Relaxed point defects in SrBi2O6 (P-31m)

Each is one defect in a periodic cell, named by the atoms that it adds and removes. Nearby atoms may have rearranged, and its site needn't be the most stable one. Unless it was free, the lattice is the bulk crystal's, which may come from another functional.

One O vacancy (Bi16O47Sr8), relaxed in r2SCAN+rVV10:
71
Lattice="0 0 -10.6087 -5.5606 -9.6313 0 -5.5606 9.6313 0" pbc="T T T"
Sr -8.295 -4.684 -10.592
Sr -5.427 -0.157 -10.602
O -6.342 1.779 -9.343
O -3.783 -6.382 -9.215
O -6.223 4.883 -9.205
O -6.497 -7.829 -9.146
O -6.269 -4.726 -9.069
O -3.844 -2.841 -9.125
O -1.023 -1.741 -9.052
O -3.381 0.058 -9.125
O -3.662 3.157 -9.125
O -9.353 -2.858 -9.02
O -6.666 -1.753 -8.94
Bi -8.322 1.515 -8.345
Bi -5.514 3.191 -8.112
Bi -5.455 -6.364 -7.992
Bi -2.683 1.683 -7.978
Bi -5.5 -3.18 -7.878
Bi -2.771 -1.522 -7.862
Bi -5.607 6.419 -7.925
Bi -8.298 -1.759 -7.589
O -7.283 2.847 -7.036
O -10.01 1.861 -6.891
O -7.206 -6.565 -6.801
O -4.729 -4.758 -6.785
O -1.822 -3.078 -6.801
O -1.995 0.068 -6.76
O -4.44 1.857 -6.843
O -4.895 4.794 -6.82
O -4.556 -1.667 -6.749
O -7.724 -0.066 -6.689
O -4.615 7.829 -6.67
O -7.241 -3.189 -6.615
Sr -8.249 4.562 -5.379
Sr -5.455 -9.422 -5.324
Sr -5.617 0.203 -5.332
Sr -2.849 4.662 -5.282
O -3.755 -3.126 -3.915
O -3.541 0.01 -3.88
O -6.507 7.924 -3.883
O -3.898 -6.654 -3.776
O -6.345 -4.832 -3.814
O -9.284 -3.022 -3.806
O -6.539 -1.696 -3.819
O -9.035 0.03 -3.75
O -1.107 1.819 -3.797
O -6.686 1.89 -3.765
O -3.921 2.99 -3.804
O -6.256 4.843 -3.809
Bi -5.53 -3.217 -2.762
Bi -2.756 -1.623 -2.824
Bi -2.862 1.604 -2.654
Bi -5.504 6.467 -2.705
Bi -5.63 -6.42 -2.599
Bi -8.282 -1.567 -2.628
Bi -5.615 3.253 -2.56
Bi -8.389 1.637 -2.544
O -4.446 -1.858 -1.584
O -7.244 6.701 -1.551
O -4.872 -4.799 -1.511
O -7.219 -2.963 -1.488
O -10.047 -1.771 -1.478
O -2.16 -0.022 -1.547
O -4.602 1.754 -1.477
O -1.835 3.038 -1.467
O -4.812 4.863 -1.487
O -4.616 -7.882 -1.433
O -7.628 0.039 -1.387
O -7.397 3.137 -1.442
Sr -0.248 -0.058 -0.102
Sr -2.809 -4.613 -0.017
